Relaxed point defects in K2SrTh2Mo6O24 (P-1)

Each is one defect in a periodic cell, named by the atoms that it adds and removes. Nearby atoms may have rearranged, and its site needn't be the most stable one. Unless it was free, the lattice is the bulk crystal's, which may come from another functional.

Nb in place of one Mo atom (K8Mo23NbO96Sr4Th8, charge -1), loosely relaxed in r2SCAN:
140
Lattice="-6.9739 -8.2988 0.0009 -9.0168 8.1812 -0.0089 3.5847 3.6772 -15.159" pbc="T T T"
Mo -5.983 1.526 -15.122
Mo -6.992 9.765 -15.123
Mo -9.029 0.778 -14.88
Mo -1.025 0.831 -14.849
O -7.316 0.189 -14.258
O -6.111 3.004 -14.223
O 1.895 3.062 -14.218
O -9.228 5.513 -14.226
O -1.241 5.561 -14.233
O -8.325 8.427 -14.249
O -5.724 -2.09 -13.979
O -2.044 -0.405 -13.996
O -4.782 0.666 -13.977
O -6.737 6.146 -13.99
O -3.069 7.829 -14.029
O -5.792 8.904 -13.984
O -9.29 2.203 -13.938
O -1.277 2.265 -13.916
O -3.978 5.356 -13.863
O -2.954 -2.877 -13.832
Th -4.043 -1.082 -12.725
K -11.829 2.939 -12.712
K -3.831 2.994 -12.716
Sr -7.812 4.09 -12.749
Sr 0.183 4.145 -12.742
Th -5.055 7.149 -12.732
O -4.947 -2.882 -11.309
O -11.078 0.677 -11.302
O -3.096 0.736 -11.285
O -5.967 5.356 -11.318
O -2.242 -1.972 -11.189
O -6.306 2.285 -11.176
O 1.667 2.334 -11.199
O -9.41 2.851 -11.171
O -1.427 2.906 -11.159
O -3.255 6.264 -11.198
O -5.692 -0.402 -11.076
O -6.719 7.829 -11.094
O -7.547 -2.486 -11.04
O -8.347 0.218 -11.037
O -0.373 0.256 -11.028
O -8.575 5.756 -11.048
Mo -9.718 1.339 -10.387
Mo -1.734 1.397 -10.368
Mo -6.564 0.947 -10.128
Mo -7.593 9.184 -10.147
Mo -8.943 -1.847 -10.034
Mo -9.967 6.401 -10.048
Mo -5.811 -2.236 -9.834
Mo -6.827 6.012 -9.842
O -7.139 -1.059 -9.085
O -8.005 1.69 -9.053
O -0.014 1.738 -9.066
O -8.155 7.183 -9.089
O -6.21 -3.735 -8.977
O -9.782 -0.446 -9.014
O -1.797 -0.399 -8.993
O -7.234 4.511 -8.984
O -4.439 -1.614 -8.888
O -10.596 2.037 -8.856
O -10.128 5.059 -8.897
O -2.135 5.12 -8.887
O -5.451 6.626 -8.902
O -6.368 9.368 -8.862
O -5.353 1.122 -8.824
O -2.6 2.079 -8.83
K -3.594 -4.407 -8.457
K -4.6 3.835 -8.505
Th -8.884 3.355 -7.614
Th -0.841 3.386 -7.572
Th -11.517 0.159 -7.541
Th -3.536 0.186 -7.525
K -7.774 -0.281 -6.646
K -8.813 7.966 -6.642
O -6.125 -5.821 -6.388
O -6.977 -3.005 -6.29
O -10.269 -1.565 -6.28
O -2.282 -1.505 -6.268
O -9.762 1.469 -6.344
O -1.837 1.502 -6.308
O -7.052 2.437 -6.342
O -7.97 5.164 -6.29
O -5.141 -0.952 -6.156
O -10.608 3.954 -6.182
O -6.188 7.272 -6.207
O -4.248 -3.585 -6.06
O -12.336 1.762 -6.145
O -4.41 1.871 -6.116
O -2.618 4.001 -6.147
O -5.265 4.609 -6.085
Mo -5.607 -2.461 -5.302
Mo -6.601 5.782 -5.338
Mo -2.456 -2.841 -5.103
Mo -3.467 5.398 -5.126
Nb -4.834 -5.659 -4.999
Mo -5.844 2.615 -5.036
Mo -10.665 2.164 -4.805
Mo -2.698 2.213 -4.776
O -5.77 -4.184 -4.06
O -3.814 -2.186 -4.089
O -11.991 3.305 -4.132
O -4.066 3.347 -4.129
O -6.716 3.968 -4.092
O -4.863 6.045 -4.131
O -9.158 -2.707 -3.964
O -10.944 0.65 -4.011
O -3.01 0.704 -3.99
O -6.099 1.284 -3.98
O -10.157 5.529 -3.98
O -14.127 1.119 -3.908
O -9.289 2.826 -3.899
O -1.345 2.876 -3.858
O -7.476 6.432 -3.874
O -6.458 -1.735 -3.847
Th -7.336 -3.577 -2.451
Sr -12.63 -0.531 -2.474
K -8.563 0.562 -2.482
K -0.493 0.608 -2.533
Th -8.384 4.649 -2.455
Sr -4.6 -0.514 -2.417
O -8.434 -1.778 -1.299
O -9.451 6.455 -1.311
O -6.621 -5.341 -1.164
O -9.35 -4.25 -1.151
O -5.665 -2.569 -1.167
O -11.134 1.317 -1.246
O -3.132 1.375 -1.237
O -7.642 2.901 -1.193
O -10.372 3.989 -1.155
O -6.694 5.663 -1.203
O -4.09 -4.853 -0.906
O -11.18 -1.977 -0.94
O -3.176 -1.927 -0.924
O -14.303 0.494 -0.898
O -6.307 0.566 -0.938
O -5.108 3.383 -0.926
Mo -11.389 2.743 -0.307
Mo -3.388 2.806 -0.307
Mo -6.437 2.051 -0.054
Mo -5.422 -6.19 -0.032

Nb in place of one Mo atom (K8Mo23NbO96Sr4Th8, charge +1), loosely relaxed in r2SCAN:
140
Lattice="-6.9739 -8.2988 0.0009 -9.0168 8.1812 -0.0089 3.5847 3.6772 -15.159" pbc="T T T"
Nb -1.976 -2.218 -15.144
Mo -5.953 1.497 -15.13
Mo -6.944 9.791 -15.07
Mo -0.955 0.9 -14.916
Mo -9.009 0.731 -14.837
O -9.199 4.959 -14.505
O -7.285 0.16 -14.247
O -6.068 2.968 -14.22
O 1.897 3.09 -14.197
O -1.278 5.535 -14.239
O -8.289 8.491 -14.234
O -5.777 -2.087 -13.951
O -1.964 -0.491 -14.045
O -4.734 0.629 -14.012
O -6.896 6.145 -13.951
O -3.085 7.789 -14.023
O -5.755 8.942 -13.962
O -1.324 2.268 -13.945
O -4.053 5.36 -13.902
O -3.123 -2.832 -13.83
O -9.235 2.107 -13.834
K -11.773 3.009 -12.699
K -3.803 3.005 -12.732
Sr -7.737 3.964 -12.668
Sr 0.167 4.162 -12.72
Th -5.06 7.131 -12.712
Th -4.105 -1.069 -12.646
O -4.984 -2.881 -11.274
O -11.1 0.681 -11.311
O -3.108 0.751 -11.283
O -5.971 5.361 -11.32
O -2.256 -1.969 -11.203
O -6.327 2.279 -11.151
O 1.662 2.345 -11.182
O -1.424 2.907 -11.155
O -3.282 6.264 -11.197
O -9.421 2.851 -11.125
O -8.592 5.756 -11.08
O -6.723 7.837 -11.091
O -7.575 -2.478 -11.022
O -5.729 -0.408 -11.04
O -8.373 0.21 -11.013
O -0.373 0.27 -11.031
Mo -9.75 1.327 -10.374
Mo -1.739 1.398 -10.372
Mo -6.596 0.951 -10.09
Mo -9.973 6.398 -10.069
Mo -7.602 9.189 -10.144
Mo -8.971 -1.844 -10.03
Mo -5.842 -2.227 -9.799
Mo -6.841 6.02 -9.844
O -7.172 -1.059 -9.054
O -8.176 7.178 -9.106
O -9.822 -0.444 -9.009
O -1.81 -0.395 -9.009
O -8.027 1.682 -9.024
O -0.021 1.743 -9.04
O -7.259 4.515 -8.999
O -6.243 -3.733 -8.948
O -4.458 -1.617 -8.866
O -10.142 5.064 -8.91
O -2.157 5.118 -8.881
O -5.473 6.632 -8.897
O -5.372 1.118 -8.804
O -10.627 2.033 -8.842
O -2.612 2.09 -8.836
O -6.389 9.367 -8.842
K -3.607 -4.388 -8.504
K -4.628 3.836 -8.538
Th -8.904 3.376 -7.629
Th -0.889 3.401 -7.61
Th -11.543 0.171 -7.547
Th -3.533 0.193 -7.549
K -8.836 7.954 -6.693
K -7.802 -0.266 -6.622
O -7.07 2.464 -6.356
O -6.055 -5.829 -6.285
O -6.962 -3.077 -6.262
O -10.279 -1.545 -6.302
O -2.293 -1.497 -6.255
O -9.808 1.496 -6.341
O -1.831 1.521 -6.334
O -7.985 5.197 -6.282
O -5.172 -0.956 -6.176
O -10.618 3.968 -6.153
O -2.64 4.011 -6.184
O -6.204 7.31 -6.207
O -4.256 -3.627 -6.062
O -12.41 1.827 -6.113
O -4.421 1.884 -6.14
O -5.275 4.643 -6.107
Mo -5.583 -2.46 -5.327
Mo -6.605 5.811 -5.348
Mo -3.479 5.413 -5.16
Mo -2.446 -2.83 -5.092
Mo -5.855 2.63 -5.061
Mo -4.82 -5.632 -5.007
Mo -10.67 2.184 -4.79
Mo -2.721 2.232 -4.812
O -4.076 3.363 -4.157
O -5.698 -4.271 -4.072
O -3.843 -2.197 -4.101
O -12.04 3.3 -4.123
O -6.716 3.989 -4.112
O -4.856 6.055 -4.143
O -9.157 -2.707 -4.001
O -10.967 0.651 -4.042
O -3.031 0.72 -4.025
O -6.113 1.291 -4.014
O -10.169 5.56 -3.954
O -6.456 -1.8 -3.851
O -14.057 1.233 -3.929
O -9.312 2.843 -3.878
O -1.347 2.891 -3.917
O -7.445 6.479 -3.863
K -8.498 0.536 -2.56
K -0.656 0.519 -2.637
Th -7.41 -3.59 -2.511
Sr -4.626 -0.489 -2.454
Th -8.31 4.687 -2.455
Sr -12.507 -0.575 -2.423
O -6.679 -5.543 -1.424
O -10.946 1.365 -1.359
O -8.424 -1.807 -1.331
O -9.43 6.5 -1.273
O -9.335 -4.281 -1.157
O -5.659 -2.653 -1.193
O -3.142 1.351 -1.224
O -7.616 2.903 -1.239
O -10.258 4.026 -1.151
O -6.68 5.706 -1.156
O -11.16 -2.003 -0.918
O -3.187 -1.904 -0.924
O -6.324 0.551 -0.947
O -12.963 3.34 -0.881
O -5.109 3.38 -0.914
O -13.6 0.579 -0.388
Mo -11.267 2.754 -0.402
Mo -3.397 2.789 -0.298
Mo -6.46 2.038 -0.063

Nb in place of one Mo atom (K8Mo23NbO96Sr4Th8, charge +3), loosely relaxed in r2SCAN:
140
Lattice="-6.9739 -8.2988 0.0009 -9.0168 8.1812 -0.0089 3.5847 3.6772 -15.159" pbc="T T T"
Mo -5.948 1.532 -15.1
Mo -6.981 9.782 -15.101
Mo -9.078 0.793 -14.877
Mo -1.042 0.798 -14.871
O -8.318 8.333 -14.364
O -7.264 0.119 -14.28
O -1.175 5.641 -14.255
O -6.125 3.001 -14.207
O 1.93 3.085 -14.211
O -2.089 -0.503 -14.095
O -5.535 -2.157 -14.045
O -3.067 7.86 -13.984
O -5.838 8.851 -13.976
O -4.795 0.659 -13.928
O -9.223 2.206 -13.892
O -1.315 2.196 -13.915
O -4.019 5.402 -13.931
O -6.963 6.069 -13.907
O -2.817 -3.057 -13.662
O -10.42 5.152 -13.496
Sr 0.207 4.134 -12.705
Th -5.054 7.151 -12.655
Th -4.016 -1.015 -12.586
K -3.866 3.087 -12.631
Sr -7.799 3.972 -12.593
K -11.923 2.831 -12.516
O -4.941 -2.86 -11.316
O -11.087 0.624 -11.276
O -3.093 0.779 -11.289
O -5.968 5.369 -11.325
O -6.329 2.292 -11.171
O 1.659 2.351 -11.188
O -1.404 2.934 -11.16
O -3.255 6.243 -11.215
O -7.539 -2.47 -11.056
O -2.269 -1.925 -11.148
O -5.686 -0.391 -11.078
O -9.445 2.826 -11.125
O -8.591 5.776 -11.061
O -6.719 7.843 -11.094
O -8.347 0.207 -11.038
O -0.362 0.289 -11.031
Mo -9.725 1.3 -10.362
Mo -1.713 1.43 -10.367
Mo -8.933 -1.846 -10.057
Mo -6.572 0.96 -10.102
Mo -7.595 9.201 -10.134
Mo -9.958 6.419 -10.033
Mo -5.805 -2.217 -9.824
Mo -6.836 6.03 -9.836
O -7.13 -1.042 -9.091
O -8.159 7.2 -9.096
O -6.208 -3.717 -8.974
O -9.784 -0.455 -9.021
O -1.78 -0.36 -8.995
O -8.004 1.676 -9.042
O -0.008 1.764 -9.048
O -7.248 4.521 -9.002
O -4.424 -1.599 -8.898
O -10.122 5.082 -8.885
O -2.11 5.126 -8.899
O -5.459 6.639 -8.905
O -6.372 9.381 -8.851
O -5.34 1.138 -8.835
O -10.598 2.021 -8.836
O -2.59 2.116 -8.844
K -4.596 3.864 -8.554
K -3.578 -4.38 -8.5
Th -11.515 0.175 -7.551
Th -8.885 3.364 -7.621
Th -0.868 3.427 -7.603
Th -3.51 0.217 -7.549
K -7.787 -0.273 -6.652
K -8.816 7.98 -6.683
O -7.051 2.457 -6.358
O -6.018 -5.793 -6.322
O -6.937 -3.057 -6.261
O -10.27 -1.538 -6.304
O -2.274 -1.486 -6.275
O -9.792 1.485 -6.329
O -1.809 1.542 -6.337
O -7.969 5.197 -6.3
O -5.152 -0.94 -6.192
O -10.6 3.975 -6.163
O -2.619 4.036 -6.178
O -6.189 7.319 -6.224
O -4.232 -3.612 -6.071
O -12.37 1.837 -6.114
O -4.396 1.899 -6.143
O -5.258 4.651 -6.128
Mo -6.58 5.81 -5.384
Mo -5.556 -2.435 -5.332
Mo -3.463 5.425 -5.161
Mo -2.43 -2.82 -5.122
Mo -5.828 2.623 -5.072
Mo -4.795 -5.604 -5.036
Mo -10.655 2.186 -4.792
Mo -2.697 2.239 -4.81
O -4.058 3.375 -4.159
O -4.852 6.055 -4.157
O -5.681 -4.259 -4.069
O -3.821 -2.188 -4.117
O -12.019 3.312 -4.126
O -6.693 3.998 -4.126
O -9.152 -2.658 -3.984
O -10.937 0.682 -3.985
O -3.003 0.728 -4.026
O -14.041 1.243 -3.987
O -6.082 1.299 -4.009
O -10.151 5.575 -3.975
O -6.432 -1.77 -3.855
O -9.277 2.858 -3.905
O -1.323 2.912 -3.928
O -7.44 6.478 -3.887
K -0.489 0.418 -2.808
Th -7.415 -3.561 -2.556
K -8.432 0.525 -2.606
Th -8.32 4.694 -2.573
Sr -12.537 -0.57 -2.482
Sr -4.568 -0.512 -2.453
O -6.956 -5.457 -1.339
O -8.389 -1.763 -1.257
O -3.139 1.418 -1.279
O -7.508 2.924 -1.283
O -10.188 3.857 -1.257
O -9.473 6.415 -1.305
O -9.386 -4.202 -1.166
O -5.625 -2.693 -1.215
O -14.312 0.41 -1.08
O -11.078 1.207 -1.13
O -6.727 5.733 -1.146
O -11.169 -2.038 -0.898
O -3.185 -1.922 -0.897
O -6.233 0.579 -0.905
O -13.013 3.045 -0.81
O -5.099 3.503 -0.813
Mo -11.207 2.744 -0.363
Nb -5.585 -6.176 -0.335
Mo -3.268 2.797 -0.262
Mo -6.424 2.08 -0.072

Nb in place of one Mo atom (K8Mo23NbO96Sr4Th8, atomic moments summing to 0.8 μB), loosely relaxed in r2SCAN:
140
Lattice="-6.9739 -8.2988 0.0009 -9.0168 8.1812 -0.0089 3.5847 3.6772 -15.159" pbc="T T T"
Mo -5.985 1.5 -15.116
Mo -6.992 9.713 -15.138
Mo -9.026 0.76 -14.864
Mo -1.096 0.875 -14.909
O -9.06 5.511 -14.284
O -8.338 8.296 -14.299
O -7.317 0.164 -14.248
O -6.117 2.979 -14.22
O 1.855 2.998 -14.222
O -1.232 5.541 -14.237
O -5.738 -2.105 -13.99
O -2.052 -0.35 -13.997
O -4.776 0.641 -14.001
O -6.556 6.052 -14.044
O -3.07 7.808 -14.007
O -5.844 8.857 -13.95
O -9.285 2.179 -13.915
O -1.222 2.281 -13.913
O -3.003 -2.868 -13.784
O -3.936 5.331 -13.829
K -11.828 2.932 -12.751
Th -4.028 -1.134 -12.736
K -3.835 2.962 -12.72
Sr -7.791 4.052 -12.715
Sr 0.196 4.15 -12.734
Th -4.981 7.148 -12.685
O -4.954 -2.891 -11.291
O -11.073 0.685 -11.285
O -3.084 0.731 -11.288
O -5.958 5.362 -11.312
O -2.234 -1.973 -11.168
O -6.313 2.282 -11.18
O 1.676 2.339 -11.188
O -9.407 2.86 -11.151
O -1.418 2.907 -11.158
O -3.245 6.266 -11.171
O -5.695 -0.408 -11.067
O -6.706 7.836 -11.088
O -7.549 -2.479 -11.026
O -8.35 0.216 -11.022
O -0.353 0.266 -11.03
O -8.566 5.761 -11.05
Mo -9.712 1.349 -10.37
Mo -1.726 1.393 -10.379
Mo -6.562 0.943 -10.129
Mo -7.585 9.186 -10.144
Mo -8.929 -1.836 -10.014
Mo -9.954 6.4 -10.041
Mo -5.807 -2.229 -9.825
Mo -6.823 6.017 -9.839
O -7.14 -1.053 -9.07
O -8.149 7.187 -9.088
O -6.217 -3.725 -8.961
O -9.784 -0.44 -8.993
O -1.785 -0.387 -8.995
O -8.003 1.694 -9.043
O -0.004 1.749 -9.047
O -7.235 4.517 -8.981
O -4.43 -1.611 -8.885
O -10.114 5.064 -8.882
O -2.125 5.124 -8.866
O -5.447 6.633 -8.897
O -5.349 1.128 -8.828
O -10.596 2.041 -8.839
O -2.602 2.091 -8.843
O -6.366 9.373 -8.847
K -3.585 -4.392 -8.515
K -4.611 3.839 -8.524
Th -11.535 0.157 -7.551
Th -3.529 0.202 -7.552
Th -8.877 3.356 -7.616
Th -0.881 3.405 -7.617
K -8.822 7.959 -6.665
K -7.802 -0.284 -6.641
O -6.04 -5.805 -6.347
O -6.957 -3.068 -6.275
O -10.299 -1.561 -6.302
O -2.28 -1.499 -6.267
O -9.806 1.47 -6.334
O -1.816 1.522 -6.338
O -7.063 2.424 -6.338
O -7.982 5.167 -6.281
O -5.167 -0.952 -6.192
O -10.614 3.95 -6.161
O -2.634 4.006 -6.18
O -6.203 7.285 -6.196
O -4.245 -3.618 -6.083
O -12.401 1.823 -6.142
O -4.408 1.869 -6.131
O -5.284 4.606 -6.091
Mo -5.582 -2.451 -5.331
Mo -6.612 5.789 -5.331
Mo -3.489 5.397 -5.153
Mo -2.448 -2.84 -5.117
Mo -4.826 -5.62 -5.044
Mo -5.847 2.612 -5.041
Mo -10.689 2.159 -4.796
Mo -2.699 2.216 -4.805
O -5.698 -4.273 -4.099
O -3.841 -2.202 -4.115
O -12.057 3.284 -4.141
O -4.062 3.343 -4.146
O -6.725 3.954 -4.092
O -4.873 6.033 -4.138
O -9.174 -2.699 -3.999
O -11.009 0.636 -4.045
O -2.996 0.702 -4.023
O -14.088 1.219 -4.014
O -6.086 1.273 -3.989
O -10.18 5.524 -3.965
O -6.443 -1.792 -3.864
O -9.328 2.805 -3.871
O -1.334 2.884 -3.909
O -7.478 6.43 -3.863
Th -7.414 -3.603 -2.475
K -8.542 0.535 -2.51
K -0.531 0.619 -2.49
Sr -12.614 -0.587 -2.417
Sr -4.592 -0.494 -2.448
Th -8.382 4.628 -2.436
O -6.632 -5.28 -1.298
O -8.469 -1.793 -1.318
O -11.077 1.324 -1.334
O -3.138 1.354 -1.251
O -9.447 6.444 -1.296
O -9.381 -4.262 -1.166
O -5.747 -2.488 -1.16
O -7.656 2.873 -1.177
O -6.706 5.629 -1.18
O -10.351 3.99 -1.131
O -14.286 0.448 -0.985
O -4.015 -4.682 -0.854
O -11.197 -2.004 -0.927
O -3.198 -1.966 -0.917
O -6.304 0.544 -0.94
O -5.122 3.363 -0.92
Mo -11.269 2.656 -0.255
Mo -3.4 2.781 -0.31
Nb -5.417 -6.181 -0.061
Mo -6.436 2.026 -0.049

Nb in place of one Mo atom (K8Mo23NbO96Sr4Th8, charge +2, atomic moments summing to 0.8 μB), loosely relaxed in r2SCAN:
140
Lattice="-6.9739 -8.2988 0.0009 -9.0168 8.1812 -0.0089 3.5847 3.6772 -15.159" pbc="T T T"
Mo -5.955 1.55 -15.137
Mo -0.896 1.055 -15.012
Mo -6.891 9.699 -14.983
Mo -9.004 0.77 -14.862
O -11.63 4.243 -14.837
O -9.15 5.211 -14.65
O -7.278 0.201 -14.261
O -6.087 3.031 -14.252
O -1.196 5.589 -14.245
O -8.311 8.462 -14.244
O -2.008 -0.494 -14.077
O 1.877 2.998 -14.126
O -5.657 -2.084 -13.994
O -4.753 0.704 -13.961
O -6.706 6.119 -14.026
O -3.041 7.816 -14.027
O -3.058 -3.11 -13.872
O -9.272 2.178 -13.909
O -1.334 2.308 -13.919
O -3.938 5.357 -13.875
O -5.692 8.913 -13.906
Sr -7.832 4.043 -12.769
K -3.865 3.045 -12.656
Sr 0.168 4.178 -12.715
Th -4.959 7.082 -12.651
Th -4.13 -0.975 -12.641
K -11.968 2.911 -12.386
O -4.943 -2.862 -11.299
O -2.242 -1.973 -11.308
O -11.068 0.623 -11.272
O -3.109 0.765 -11.3
O -5.97 5.342 -11.336
O -6.324 2.285 -11.157
O 1.64 2.336 -11.161
O -9.42 2.825 -11.162
O -3.235 6.223 -11.161
O -5.701 -0.398 -11.06
O -1.408 2.914 -11.145
O -8.583 5.765 -11.112
O -6.707 7.832 -11.107
O -7.538 -2.481 -11.011
O -8.342 0.201 -11.01
O -0.374 0.27 -11.047
Mo -9.712 1.317 -10.367
Mo -1.729 1.404 -10.374
Mo -6.582 0.965 -10.092
Mo -9.988 6.395 -10.122
Mo -7.6 9.159 -10.144
Mo -8.924 -1.854 -9.99
Mo -6.845 6.007 -9.86
Mo -5.812 -2.242 -9.81
O -7.135 -1.062 -9.054
O -1.824 -0.422 -9.052
O -8.185 7.164 -9.131
O -6.203 -3.748 -8.961
O -9.784 -0.46 -8.989
O -8.015 1.687 -9.033
O -0.026 1.712 -9.036
O -7.262 4.508 -9.008
O -10.155 5.05 -8.977
O -4.436 -1.619 -8.876
O -10.609 2.026 -8.85
O -5.475 6.625 -8.918
O -5.352 1.125 -8.816
O -2.602 2.079 -8.84
O -2.103 5.106 -8.85
O -6.389 9.347 -8.841
K -3.594 -4.406 -8.465
K -4.607 3.845 -8.546
Th -11.536 0.159 -7.553
Th -3.524 0.187 -7.552
Th -8.903 3.381 -7.633
Th -0.863 3.375 -7.602
K -8.83 7.931 -6.7
K -7.791 -0.276 -6.616
O -9.798 1.492 -6.35
O -7.066 2.463 -6.37
O -6.039 -5.858 -6.257
O -6.951 -3.098 -6.262
O -10.284 -1.564 -6.31
O -2.292 -1.515 -6.255
O -1.82 1.511 -6.343
O -7.982 5.187 -6.285
O -5.158 -0.976 -6.175
O -10.609 3.96 -6.155
O -2.626 4.001 -6.184
O -6.194 7.293 -6.207
O -4.248 -3.647 -6.052
O -12.399 1.809 -6.106
O -4.413 1.873 -6.146
O -5.272 4.624 -6.106
Mo -5.574 -2.479 -5.328
Mo -6.603 5.797 -5.345
Mo -3.476 5.395 -5.169
Mo -2.442 -2.842 -5.087
Mo -5.852 2.631 -5.076
Mo -4.802 -5.647 -4.984
Mo -10.654 2.17 -4.798
Mo -2.712 2.221 -4.822
O -4.067 3.348 -4.162
O -5.686 -4.283 -4.063
O -3.836 -2.21 -4.093
O -10.947 0.634 -4.056
O -12.023 3.289 -4.123
O -6.721 3.979 -4.111
O -4.855 6.041 -4.148
O -9.159 -2.708 -4.002
O -3.01 0.704 -4.044
O -6.108 1.287 -4.033
O -6.453 -1.818 -3.852
O -14.015 1.227 -3.881
O -9.304 2.836 -3.873
O -1.342 2.883 -3.919
O -10.164 5.553 -3.947
O -7.447 6.467 -3.861
K -8.456 0.536 -2.573
Th -7.423 -3.606 -2.522
Sr -12.488 -0.605 -2.481
Sr -4.645 -0.435 -2.538
K -0.654 0.537 -2.55
Th -8.337 4.678 -2.456
O -6.585 -5.525 -1.448
O -10.872 1.368 -1.416
O -8.414 -1.783 -1.323
O -3.106 1.387 -1.256
O -9.311 -4.245 -1.153
O -5.727 -2.597 -1.152
O -7.603 2.915 -1.208
O -6.679 5.719 -1.185
O -9.452 6.47 -1.222
O -10.302 4.046 -1.108
O -3.923 -4.679 -1.035
O -6.257 0.585 -0.955
O -11.156 -1.968 -0.941
O -3.216 -1.782 -0.909
O -5.072 3.405 -0.938
Mo -11.238 2.675 -0.371
Mo -3.367 2.806 -0.313
Nb -5.302 -5.664 -0.096
Mo -6.406 2.067 -0.073

Sb in place of one Th atom (K8Mo24O96SbSr4Th7, charge +1), loosely relaxed in r2SCAN:
140
Lattice="-6.9739 -8.2988 0.0009 -9.0168 8.1812 -0.0089 3.5847 3.6772 -15.159" pbc="T T T"
Mo -5.993 1.431 -15.06
Mo -6.923 9.829 -15.134
Mo -1.919 -2.206 -14.962
Mo -0.961 1.043 -15.004
Mo -9.053 0.765 -14.836
O 0.737 0.356 -14.33
O 1.973 3.161 -14.279
O -7.337 0.16 -14.205
O -1.274 5.576 -14.213
O -1.902 -0.137 -14.116
O -1.225 2.519 -14.134
O -6.065 2.879 -14.118
O -9.318 5.73 -14.068
O -3.088 7.845 -13.998
O -5.766 8.951 -13.983
O -9.265 2.222 -13.94
O -4.024 5.343 -13.88
O -6.782 6.185 -13.944
O -5.803 -2.043 -13.835
O -4.732 0.508 -13.797
O -3.167 -2.236 -13.544
K -3.742 2.903 -12.816
Sr -7.785 4.117 -12.754
Sb -4.518 -1.059 -12.687
K -11.783 3.234 -12.747
Sr 0.177 4.076 -12.737
Th -5.107 7.164 -12.712
O -4.833 -2.665 -11.456
O -3.154 0.26 -11.465
O -11.108 0.715 -11.304
O -1.517 2.566 -11.342
O -5.931 5.354 -11.285
O -5.74 -0.423 -11.21
O -6.29 2.293 -11.197
O 1.58 2.274 -11.239
O -9.385 2.84 -11.174
O -3.268 6.27 -11.229
O -7.558 -2.493 -11.094
O -6.721 7.809 -11.09
O -2.169 -2.456 -11.013
O -0.395 0.033 -11.035
O -8.357 0.204 -11.04
O -8.503 5.65 -10.969
Mo -1.844 1.086 -10.506
Mo -9.743 1.341 -10.395
Mo -8.946 -1.841 -10.1
Mo -6.601 0.985 -10.142
Mo -7.614 9.144 -10.144
Mo -9.937 6.248 -10.009
Mo -5.796 -2.203 -9.888
Mo -6.78 5.991 -9.785
O -6.171 -3.786 -9.186
O -7.069 -1.055 -9.131
O -7.967 1.701 -9.068
O -0.103 1.653 -9.141
O -9.746 -0.453 -9.023
O -1.849 -0.511 -9.036
O -2.681 1.931 -9.009
O -2.103 5.101 -8.952
O -8.063 7.174 -9.043
O -4.443 -1.658 -8.905
O -5.339 1.074 -8.899
O -7.149 4.497 -8.898
O -5.37 6.634 -8.893
O -6.381 9.413 -8.886
O -10.569 2.018 -8.838
O -9.979 5.033 -8.693
K -3.514 -4.356 -8.552
K -4.561 3.819 -8.51
Th -0.886 3.352 -7.736
Th -11.522 0.139 -7.567
Th -3.514 0.177 -7.549
Th -8.842 3.346 -7.54
K -7.805 -0.324 -6.65
K -8.832 7.893 -6.624
O -6.047 -5.833 -6.383
O -6.911 -3.122 -6.426
O -1.788 1.544 -6.411
O -10.271 -1.564 -6.285
O -2.275 -1.535 -6.283
O -5.161 -0.983 -6.254
O -9.822 1.427 -6.296
O -7.029 2.387 -6.309
O -2.569 4.016 -6.194
O -7.947 5.144 -6.212
O -6.176 7.275 -6.195
O -4.233 -3.67 -6.114
O -12.412 1.779 -6.124
O -4.372 1.877 -6.15
O -10.606 3.909 -6.133
O -5.236 4.608 -6.067
Mo -5.586 -2.494 -5.412
Mo -6.561 5.791 -5.305
Mo -4.84 -5.648 -5.073
Mo -2.453 -2.863 -5.118
Mo -3.452 5.397 -5.132
Mo -5.796 2.608 -5.032
Mo -10.699 2.139 -4.762
Mo -2.626 2.241 -4.833
O -3.865 -2.211 -4.165
O -3.992 3.345 -4.152
O -5.715 -4.274 -4.148
O -2.922 0.716 -4.069
O -12.071 3.269 -4.14
O -6.671 3.947 -4.074
O -4.829 6.055 -4.109
O -9.144 -2.703 -3.964
O -6.489 -1.809 -3.982
O -14.123 1.23 -3.985
O -6.003 1.276 -3.969
O -10.187 5.513 -3.965
O -11.043 0.651 -3.942
O -9.323 2.785 -3.857
O -1.281 2.886 -3.892
O -7.426 6.445 -3.835
Th -7.312 -3.54 -2.483
Sr -4.581 -0.452 -2.523
Th -8.37 4.639 -2.473
Sr -12.7 -0.513 -2.347
K -8.703 0.539 -2.321
K -0.618 0.721 -2.259
O -5.594 -2.473 -1.358
O -9.355 6.437 -1.328
O -8.358 -1.855 -1.151
O -3.143 1.39 -1.178
O -7.641 2.922 -1.181
O -10.359 3.927 -1.179
O -6.644 5.675 -1.186
O -6.623 -5.195 -1.122
O -9.342 -4.267 -1.053
O -11.249 1.281 -1.096
O -3.053 -1.837 -1.048
O -6.321 0.576 -0.957
O -4.12 -4.864 -0.915
O -11.094 -1.955 -0.902
O -5.103 3.402 -0.922
O -14.541 0.682 -0.454
Mo -11.424 2.797 -0.27
Mo -3.445 2.817 -0.263
Mo -6.467 2.035 -0.044
